Relaxed point defects in SrZn2As2 (P-3m1)

Each is one defect in a periodic cell, named by the atoms that it adds and removes. Nearby atoms may have rearranged, and its site needn't be the most stable one. Unless it was free, the lattice is the bulk crystal's, which may come from another functional.

One Zn vacancy (As20Sr10Zn19, charge -2), loosely relaxed in r2SCAN+rVV10:
49
Lattice="6.2929 3.6332 7.2332 -4.1952 7.2664 7.2332 -4.1952 -7.2664 7.2332" pbc="T T T"
Sr -0.012 0.039 0.051
Zn -2.002 1.277 4.457
Zn 1.957 1.293 4.453
As -2.123 -1.197 5.269
As 4.152 2.42 5.256
As -0.035 2.42 5.382
Sr -4.166 0.018 7.243
Sr -0.027 0.006 7.232
Sr -2.108 3.616 7.232
Sr 2.101 3.618 7.241
Sr -2.125 -3.649 7.285
As -4.156 -2.406 9.183
As 0.028 -2.436 9.205
As -2.064 1.23 9.222
As 2.099 1.179 9.204
As -4.182 4.85 9.214
As 0.011 4.824 9.211
As 4.203 4.813 9.188
Zn -2.127 -1.205 9.884
Zn 2.104 -1.222 9.904
Zn -4.178 2.432 9.917
Zn 0.021 2.422 9.911
Zn 4.157 2.453 9.881
Zn 2.139 5.995 9.866
Zn -2.058 6.091 9.882
Zn -4.205 -2.561 11.689
Zn -0.025 -2.431 11.795
Zn -6.314 1.199 11.801
Zn -2.11 1.193 11.816
Zn 2.102 1.209 11.798
Zn -4.22 4.851 11.803
Zn -0.022 4.854 11.801
Zn 2.081 8.487 11.794
As -6.304 -1.215 12.501
As -2.13 -1.228 12.501
As 2.075 -1.215 12.498
As -4.227 2.416 12.515
As -0.018 2.411 12.519
As -2.134 6.068 12.504
As 2.082 6.052 12.488
Sr -0.002 7.282 14.441
Sr 0.046 -0.054 14.529
Sr -4.17 -0.008 14.483
Sr -2.1 3.623 14.47
As -6.243 1.196 16.421
As -2.02 1.209 16.437
As 0.023 4.87 16.424
Zn -4.172 2.353 17.104
Zn 0.097 2.437 17.113

One Zn vacancy (As20Sr10Zn19), loosely relaxed in r2SCAN+rVV10:
49
Lattice="6.2929 3.6332 7.2332 -4.1952 7.2664 7.2332 -4.1952 -7.2664 7.2332" pbc="T T T"
Zn 1.909 1.25 4.471
Zn -1.946 1.27 4.477
As 4.087 2.382 5.189
As -2.106 -1.196 5.259
As 0.009 2.446 5.458
Sr -2.164 -3.637 7.24
Sr -4.169 -0.007 7.247
Sr 0.011 0.01 7.235
Sr -2.08 3.618 7.244
Sr 2.134 3.662 7.284
As -4.181 -2.428 9.19
As -0.004 -2.394 9.198
As -2.036 1.217 9.236
As 2.168 1.245 9.217
As -4.155 4.727 9.182
As 0.028 4.866 9.227
As -2.724 -6.021 9.267
As 4.823 4.818 9.273
Zn -2.167 -1.196 9.897
Zn 2.143 -1.197 9.916
Zn -4.169 2.361 9.927
Zn 0.044 2.426 9.944
Zn 4.342 2.425 9.881
Zn -2.191 6.123 9.871
Zn 1.957 6.186 10.03
Zn -4.178 -2.58 11.688
Zn -0.069 -2.376 11.805
Zn -6.306 1.186 11.757
Zn -2.118 1.195 11.826
Zn 2.111 1.217 11.79
Zn -4.219 4.834 11.792
Zn -0.047 4.816 11.813
Zn 2.114 8.463 11.785
As -6.271 -1.252 12.434
As -2.165 -1.213 12.539
As 2.064 -1.233 12.467
As -4.246 2.408 12.526
As -0.017 2.401 12.527
As 2.121 6.021 12.472
As -2.131 6.064 12.481
Sr -2.115 3.653 14.437
Sr -0.009 7.244 14.44
Sr -4.285 -0.002 14.467
Sr 0.053 -0.033 14.493
As -2.092 1.227 16.4
As 0.014 4.855 16.395
Zn 0.094 2.449 17.087
Zn -4.005 2.569 17.234
Sr -2.093 3.476 21.479

One Zn vacancy (As20Sr10Zn19, charge +2), loosely relaxed in r2SCAN+rVV10:
49
Lattice="6.2929 3.6332 7.2332 -4.1952 7.2664 7.2332 -4.1952 -7.2664 7.2332" pbc="T T T"
Zn 1.721 1.4 4.306
Zn -2.032 1.286 4.601
As 4.019 2.357 5.094
As -2.11 -1.173 5.266
As -0.084 2.486 5.506
Sr -2.075 -3.613 7.075
Sr -4.149 -0.053 7.236
Sr 0.026 0.038 7.23
Sr 2.137 3.615 7.22
Sr -2.099 3.622 7.297
As 0.08 -2.428 9.111
As -2.045 1.129 9.228
As 2.224 1.208 9.187
As -4.143 4.818 9.167
As 0.158 4.806 9.213
As -3.648 -5.192 9.261
As -4.057 -2.659 9.303
As 4.452 4.855 9.284
Zn 2.186 -1.233 9.887
Zn 0.073 2.332 9.921
Zn -4.139 2.358 9.906
Zn -1.999 -1.294 9.955
Zn 4.314 2.395 9.971
Zn 2.187 6.088 10.031
Zn -2.012 5.548 10.065
Zn -4.22 -2.499 11.833
Zn -0.042 -2.403 11.767
Zn -6.306 1.208 11.769
Zn -2.101 1.201 11.789
Zn 2.103 1.241 11.756
Zn 0.028 4.848 11.83
Zn -4.222 4.852 11.813
Zn 2.086 8.429 11.824
As 2.065 -1.207 12.407
As -2.147 6.19 12.381
As -6.319 -1.213 12.509
As -2.132 -1.209 12.518
As -4.21 2.412 12.492
As -0.011 2.424 12.488
As 2.095 6.038 12.544
Sr -4.158 -0.027 14.427
Sr 0.071 -0.039 14.41
Sr -2.06 3.638 14.394
Sr 0.013 7.225 14.446
As -1.999 1.165 16.382
As 0.089 4.759 16.416
Zn 0.045 2.358 17.193
Zn -3.676 2.666 17.272
Sr -2.189 3.577 21.506

One Zn vacancy (As20Sr10Zn19, charge +4), loosely relaxed in r2SCAN+rVV10:
49
Lattice="6.2929 3.6332 7.2332 -4.1952 7.2664 7.2332 -4.1952 -7.2664 7.2332" pbc="T T T"
As 0.015 2.425 3.06
As -2.112 -1.237 5.291
As 4.22 2.458 5.309
Sr -2.077 -3.614 7.213
Sr -4.205 -0.007 7.249
Sr -4.172 7.259 7.242
Sr 0.011 -0.044 7.273
Sr -2.137 3.636 7.262
Sr 2.205 3.686 7.289
As 0.066 -2.397 9.176
As -2.065 1.18 9.18
As 2.143 1.244 9.184
As -4.147 4.801 9.173
As 0.043 4.837 9.171
As -4.172 -2.529 9.275
As 4.333 4.913 9.273
Zn -1.972 -1.212 9.938
Zn 2.154 -1.199 9.94
Zn 4.276 2.306 9.947
Zn -4.166 2.37 9.937
Zn 0.016 2.4 9.919
Zn -2.109 5.962 9.93
Zn 2.024 6.138 9.95
Zn -4.204 -1.799 11.636
Zn 3.649 4.538 11.625
Zn 0.025 -2.396 11.747
Zn -4.213 4.805 11.749
Zn -1.552 8.166 11.65
Zn -2.112 1.243 11.796
Zn 2.056 1.199 11.792
Zn -6.324 1.266 11.796
Zn -0.036 4.796 11.798
Zn 2.098 8.476 11.774
As -6.337 -1.204 12.543
As -2.075 -1.21 12.532
As 2.058 -1.196 12.531
As -4.216 2.422 12.51
As -0.019 2.419 12.494
As -2.14 6.018 12.513
As 2.036 6.064 12.528
Sr -4.194 0.007 14.454
Sr -0.008 0.044 14.452
Sr -2.079 3.612 14.467
Sr 0.001 7.235 14.524
As -2.143 1.212 16.436
As -6.341 1.274 16.502
As 0.04 4.799 16.462
Zn -0.115 2.423 17.185
Zn -4.145 2.533 17.178

One Zn vacancy (As20Sr10Zn19, charge +3, atomic moments summing to 0.5 μB), relaxed in r2SCAN+rVV10:
49
Lattice="6.2929 3.6332 7.2332 -4.1952 7.2664 7.2332 -4.1952 -7.2664 7.2332" pbc="T T T"
Zn -2.1 1.179 4.568
Zn 2.089 1.209 4.784
As 0.01 2.413 5.184
As 4.178 2.397 5.182
As -2.112 -1.223 5.253
Sr -2.083 -3.619 7.15
Sr 0.007 -0.01 7.218
Sr -2.055 3.602 7.209
Sr 2.123 3.635 7.19
As 0.059 -2.427 9.144
As 2.197 1.198 9.148
As -4.162 -2.486 9.212
As -2.056 1.158 9.181
As -4.139 4.815 9.158
As 0.116 4.795 9.166
As 4.261 4.848 9.187
As -4.014 -4.966 9.56
Zn -2.012 -1.241 9.936
Zn 2.183 -1.222 9.892
Zn 0.066 2.329 9.893
Zn -4.152 2.362 9.898
Zn 4.277 2.356 9.949
Zn 2.14 6.067 9.976
Zn -2.019 5.505 10.057
Zn 2.095 1.197 11.744
Zn -4.188 -2.402 11.794
Zn -0.006 -2.364 11.775
Zn -6.291 1.212 11.769
Zn -2.097 1.228 11.762
Zn -4.232 4.82 11.801
Zn 0.082 4.809 11.798
Zn 2.165 8.426 11.811
As -2.092 6.071 12.417
As -6.289 -1.209 12.521
As -2.112 -1.2 12.485
As 2.093 -1.216 12.464
As -4.207 2.41 12.501
As 0.002 2.415 12.458
As 2.121 6.037 12.508
Sr -4.129 -0.032 14.418
Sr 0.024 -0.007 14.376
Sr -2.059 3.624 14.422
Sr 2.114 3.619 14.433
Sr 0.057 7.201 14.466
As -2.026 1.175 16.398
As 0.062 4.793 16.419
Zn 0.022 2.413 17.173
Zn -3.701 2.661 17.292
Sr -2.129 3.607 21.616
